Relaxed structures: Fm-3m Na2Se(111) on I4/mmm KAgO(101)

8 cells of Na2Se(111) on 3 of KAgO(101), with [10-1] along [010]; the film is strained by +2.6% and +1.5% in the plane and −1.1% along its normal. The learned potential PET-MAD placed the film on the substrate, for up to three pairs of terminations. DFT then relaxed up to 6 Å on each side of the interface, with the rest of the substrate held and the rest of the film rigid, and the same atoms of each slab alone.

The interface (48 Ag, 48 K, 80 Na, 48 O and 40 Se atoms), relaxed in r2SCAN+rVV10:
264
Lattice="-6.4357 7.3546 0 -9.3894 -14.7093 0 0 0 50.4" pbc="T T F"
K -11.084 -5.147 6.697
K -3.664 -5.147 6.697
K -2.68 2.208 6.697
O -11.729 -10.299 7.662
O -10.744 -2.945 7.662
O -3.324 -2.945 7.662
Ag -11.809 -8.362 8.233
Ag -10.824 -1.007 8.233
Ag -3.404 -1.007 8.233
K -14.331 -5.977 8.297
K -6.911 -5.977 8.297
K -5.926 1.378 8.297
Ag -9.852 -10.596 8.364
Ag -8.868 -3.241 8.364
Ag -7.883 4.114 8.364
O -11.822 -6.391 8.865
O -4.402 -6.391 8.865
O -3.417 0.964 8.865
O -7.973 -10.889 9.097
O -6.989 -3.535 9.097
O -6.004 3.82 9.097
Ag -9.928 -6.671 9.649
Ag -8.943 0.684 9.649
Ag -1.523 0.684 9.649
Ag -7.972 -8.94 9.726
Ag -6.987 -1.585 9.726
Ag -6.003 5.769 9.726
K -11.964 -3.875 9.851
K -4.544 -3.875 9.851
K -3.559 3.48 9.851
O -15.456 -6.993 10.391
O -8.036 -6.993 10.391
O -7.051 0.362 10.391
K -12.958 -7.157 11.347
K -5.538 -7.157 11.347
K -4.553 0.197 11.347
K -8.844 -11.886 11.407
K -7.859 -4.532 11.407
K -6.874 2.823 11.407
O -12.809 -4.715 12.331
O -5.388 -4.715 12.331
O -4.404 2.64 12.331
K -8.841 -7.736 12.882
K -7.856 -0.381 12.882
K -0.436 -0.381 12.882
Ag -10.902 -4.989 13.024
Ag -3.482 -4.989 13.024
Ag -12.827 -2.789 13.024
Ag -5.407 -2.789 13.024
Ag -2.497 2.365 13.024
Ag -4.422 4.565 13.024
O -9.981 -12.58 13.732
O -13.793 -8.223 13.732
O -6.373 -8.223 13.732
O -8.996 -5.225 13.732
O -5.388 -0.869 13.732
O -8.011 2.129 13.732
Ag -9.962 -10.659 14.439
Ag -11.887 -8.459 14.439
Ag -8.977 -3.305 14.439
Ag -10.902 -1.105 14.439
Ag -3.482 -1.105 14.439
Ag -7.993 4.05 14.439
K -13.948 -5.713 14.582
K -6.528 -5.713 14.582
K -5.544 1.642 14.582
O -9.981 -8.734 15.133
O -8.996 -1.379 15.133
O -1.576 -1.379 15.133
K -7.513 -8.907 16.097
K -9.825 -6.265 16.097
K -6.528 -1.553 16.097
K -8.841 1.09 16.097
K -1.42 1.09 16.097
K -5.544 5.802 16.097
O -14.778 -6.438 17.061
O -7.357 -6.438 17.061
O -6.373 0.917 17.061
K -10.81 -9.459 17.612
K -9.825 -2.104 17.612
K -2.405 -2.104 17.612
Ag -8.361 -11.867 17.755
Ag -12.871 -6.712 17.755
Ag -5.451 -6.712 17.755
Ag -7.376 -4.512 17.755
Ag -4.467 0.642 17.755
Ag -6.392 2.842 17.755
O -8.342 -9.946 18.462
O -10.965 -6.948 18.462
O -7.357 -2.592 18.462
O -9.981 0.406 18.462
O -2.56 0.406 18.462
O -6.373 4.763 18.462
Ag -10.946 -5.028 19.17
Ag -3.526 -5.028 19.17
Ag -12.871 -2.828 19.17
Ag -5.451 -2.828 19.17
Ag -2.542 2.327 19.17
Ag -4.467 4.527 19.17
K -8.497 -7.436 19.312
K -7.513 -0.081 19.312
K -0.092 -0.081 19.312
O -3.531 -3.097 19.831
O -11.937 -10.471 19.868
O -10.963 -3.096 19.853
K -11.746 -8.047 20.804
K -8.537 -3.288 20.818
K -3.24 -0.653 20.796
K -10.886 -0.59 20.797
K -9.457 -10.694 20.929
K -7.524 4.074 20.909
O -8.448 -0.75 21.73
O -9.299 -8.244 21.87
O -0.841 -0.822 21.89
K -4.501 -3.779 22.245
Ag -6.473 -0.976 22.185
K -11.833 -3.829 22.272
K -3.202 3.43 22.409
Ag -14.722 -8.496 22.471
Ag -9.438 -6.311 22.536
Ag -8.583 1.155 22.529
Ag -7.377 -8.387 22.554
Ag -10.198 -13.654 22.721
O -4.575 -1.276 22.941
O -12.785 -8.792 23.119
O -9.469 -4.378 23.245
O -11.882 -1.197 23.223
O -8.647 3.073 23.316
O -10.163 -11.788 23.58
Ag -4.594 0.659 23.575
Ag -12.672 -6.856 23.77
Ag -7.522 -4.588 23.845
Ag -6.68 2.787 23.837
K -9.464 -1.801 23.932
Ag -8.157 -12.019 24.02
Ag -5.489 -6.605 23.96
K -10.359 -9.247 24.246
K -2.076 -1.676 24.267
O -4.731 2.517 24.339
O -12.611 -4.965 24.553
O -5.595 -4.6 24.558
K -6.082 -1.92 24.99
Na -10.459 -5.184 25.296
Na -3.348 -4.655 25.285
K -4.373 4.858 25.346
K -12.429 -2.5 25.385
Na -10.392 -12.585 25.999
Na -5.187 1.452 26.337
Na -13.451 -6.048 26.645
Na -6.489 -4.343 26.682
Na -8.4 -8.283 27.24
Se -9.277 -3.016 27.211
Se -6.377 6.599 27.248
Na -9.927 -0.32 27.288
Se -8.091 -10.973 27.418
Se -10.995 -7.445 27.354
Se -7.893 1.493 27.359
Se -4.481 -2.159 27.517
Se -6.088 -6.893 27.615
Se -3.318 2.937 27.708
Na -2.58 -0.08 28.29
Na -6.304 3.753 28.285
Na -7.039 -1.148 28.409
Na -10.517 -10.279 28.486
Na -13.28 -8.769 28.512
Na -9.047 -5.564 28.474
Na -3.892 -4.721 28.538
Na -12.129 -2.38 28.551
Na -7.879 -11.386 30.254
Na -6.447 6.494 30.27
Na -10.994 -7.439 30.391
Na -6.21 -6.646 30.424
Na -9.394 -2.901 30.38
Na -4.607 -2.025 30.398
Na -7.831 1.609 30.37
Na -3.197 2.559 30.459
Se -10.428 -10.293 31.333
Se -13.646 -6.615 31.333
Se -8.885 -5.696 31.333
Se -4.124 -4.777 31.333
Se -12.103 -2.019 31.333
Se -7.342 -1.099 31.333
Se -2.581 -0.18 31.333
Se -5.799 3.497 31.333
Na -9.867 -13.049 32.278
Na -13.085 -9.371 32.278
Na -8.324 -8.452 32.278
Na -11.542 -4.775 32.278
Na -6.781 -3.855 32.278
Na -2.021 -2.936 32.278
Na -9.999 -0.178 32.278
Na -5.238 0.741 32.278
Na -10.43 -10.294 34.236
Na -13.647 -6.617 34.236
Na -8.887 -5.698 34.236
Na -4.126 -4.778 34.236
Na -12.105 -2.02 34.236
Na -7.344 -1.101 34.236
Na -2.583 -0.182 34.236
Na -5.801 3.496 34.236
Se -9.87 -13.051 35.181
Se -13.087 -9.373 35.181
Se -8.327 -8.454 35.181
Se -11.545 -4.777 35.181
Se -6.784 -3.857 35.181
Se -2.023 -2.938 35.181
Se -10.002 -0.18 35.181
Se -5.241 0.739 35.181
Na -7.766 -11.21 36.125
Na -10.984 -7.533 36.125
Na -6.223 -6.613 36.125
Na -9.441 -2.936 36.125
Na -4.68 -2.017 36.125
Na -7.898 1.661 36.125
Na -3.137 2.58 36.125
Na -6.355 6.257 36.125
Na -9.871 -13.052 38.084
Na -13.089 -9.375 38.084
Na -8.328 -8.456 38.084
Na -11.546 -4.778 38.084
Na -6.785 -3.859 38.084
Na -2.025 -2.94 38.084
Na -10.003 -0.182 38.084
Na -5.243 0.738 38.084
Se -7.768 -11.212 39.028
Se -10.986 -7.535 39.028
Se -6.226 -6.615 39.028
Se -9.443 -2.938 39.028
Se -4.683 -2.019 39.028
Se -7.9 1.659 39.028
Se -3.14 2.578 39.028
Se -6.358 6.255 39.028
Na -10.422 -10.285 39.974
Na -13.64 -6.608 39.974
Na -8.879 -5.689 39.974
Na -4.118 -4.769 39.974
Na -12.097 -2.011 39.974
Na -7.336 -1.092 39.974
Na -2.575 -0.173 39.974
Na -5.793 3.505 39.974
Na -7.779 -11.222 41.912
Na -10.996 -7.545 41.912
Na -6.236 -6.626 41.912
Na -9.454 -2.948 41.912
Na -4.693 -2.029 41.912
Na -7.911 1.648 41.912
Na -3.15 2.568 41.912
Na -6.368 6.245 41.912
Se -10.431 -10.299 42.909
Se -13.649 -6.622 42.909
Se -8.888 -5.702 42.909
Se -4.128 -4.783 42.909
Se -12.106 -2.025 42.909
Se -7.345 -1.106 42.909
Se -2.585 -0.187 42.909
Se -5.803 3.491 42.909
Na -9.871 -13.053 43.728
Na -13.089 -9.376 43.728
Na -8.329 -8.456 43.728
Na -11.546 -4.779 43.728
Na -6.786 -3.86 43.728
Na -2.025 -2.94 43.728
Na -10.003 -0.182 43.728
Na -5.243 0.737 43.728

The strained slab of Fm-3m Na2Se(111) alone (80 Na and 40 Se atoms), relaxed in r2SCAN+rVV10:
120
Lattice="-6.4357 7.3546 0 -9.3894 -14.7093 0 0 0 30.24" pbc="T T F"
Na -9.867 -13.051 6.583
Na -13.083 -9.377 6.583
Na -8.322 -8.455 6.583
Na -11.542 -4.78 6.588
Na -6.78 -3.861 6.587
Na -2.018 -2.94 6.582
Na -9.999 -0.183 6.584
Na -5.235 0.737 6.587
Se -7.763 -11.213 7.392
Se -10.98 -7.538 7.395
Se -6.218 -6.618 7.397
Se -9.437 -2.94 7.394
Se -4.675 -2.02 7.395
Se -7.894 1.658 7.391
Se -3.134 2.577 7.395
Se -6.351 6.255 7.394
Na -10.423 -10.292 8.379
Na -13.642 -6.617 8.376
Na -8.88 -5.699 8.378
Na -4.114 -4.778 8.378
Na -12.098 -2.016 8.378
Na -7.332 -1.099 8.377
Na -2.571 -0.181 8.38
Na -5.793 3.499 8.378
Na -7.77 -11.218 10.313
Na -10.985 -7.541 10.315
Na -6.228 -6.623 10.317
Na -9.444 -2.944 10.314
Na -4.686 -2.024 10.316
Na -7.907 1.652 10.312
Na -3.143 2.569 10.315
Na -6.353 6.247 10.319
Se -10.427 -10.297 11.263
Se -13.645 -6.62 11.263
Se -8.884 -5.701 11.263
Se -4.123 -4.781 11.263
Se -12.102 -2.023 11.263
Se -7.341 -1.104 11.263
Se -2.581 -0.185 11.263
Se -5.798 3.493 11.263
Na -9.866 -13.053 12.208
Na -13.084 -9.376 12.208
Na -8.323 -8.457 12.208
Na -11.541 -4.779 12.208
Na -6.78 -3.86 12.208
Na -2.02 -2.941 12.208
Na -9.998 -0.183 12.208
Na -5.237 0.737 12.208
Na -10.429 -10.299 14.166
Na -13.646 -6.622 14.166
Na -8.886 -5.702 14.166
Na -4.125 -4.783 14.166
Na -12.104 -2.025 14.166
Na -7.343 -1.106 14.166
Na -2.582 -0.186 14.166
Na -5.8 3.491 14.166
Se -9.869 -13.055 15.111
Se -13.087 -9.378 15.111
Se -8.326 -8.459 15.111
Se -11.544 -4.781 15.111
Se -6.783 -3.862 15.111
Se -2.022 -2.943 15.111
Se -10.001 -0.185 15.111
Se -5.24 0.735 15.111
Na -7.765 -11.214 16.056
Na -10.983 -7.537 16.056
Na -6.222 -6.618 16.056
Na -9.44 -2.941 16.056
Na -4.679 -2.021 16.056
Na -7.897 1.656 16.056
Na -3.136 2.575 16.056
Na -6.354 6.253 16.056
Na -9.87 -13.057 18.014
Na -13.088 -9.38 18.014
Na -8.327 -8.46 18.014
Na -11.545 -4.783 18.014
Na -6.785 -3.864 18.014
Na -2.024 -2.944 18.014
Na -10.002 -0.186 18.014
Na -5.242 0.733 18.014
Se -7.768 -11.217 18.959
Se -10.985 -7.539 18.959
Se -6.225 -6.62 18.959
Se -9.442 -2.943 18.959
Se -4.682 -2.023 18.959
Se -7.9 1.654 18.959
Se -3.139 2.573 18.959
Se -6.357 6.251 18.959
Na -10.421 -10.29 19.905
Na -13.639 -6.612 19.905
Na -8.878 -5.693 19.905
Na -4.117 -4.774 19.905
Na -12.096 -2.016 19.905
Na -7.335 -1.097 19.905
Na -2.574 -0.177 19.905
Na -5.792 3.5 19.905
Na -7.778 -11.227 21.842
Na -10.996 -7.55 21.842
Na -6.235 -6.63 21.842
Na -9.453 -2.953 21.842
Na -4.692 -2.034 21.842
Na -7.91 1.644 21.842
Na -3.149 2.563 21.842
Na -6.367 6.24 21.842
Se -10.43 -10.304 22.839
Se -13.648 -6.626 22.839
Se -8.887 -5.707 22.839
Se -4.127 -4.788 22.839
Se -12.105 -2.03 22.839
Se -7.345 -1.11 22.839
Se -2.584 -0.191 22.839
Se -5.802 3.486 22.839
Na -9.87 -13.058 23.659
Na -13.088 -9.38 23.659
Na -8.328 -8.461 23.659
Na -11.545 -4.784 23.659
Na -6.785 -3.864 23.659
Na -2.024 -2.945 23.659
Na -10.003 -0.187 23.659
Na -5.242 0.732 23.659
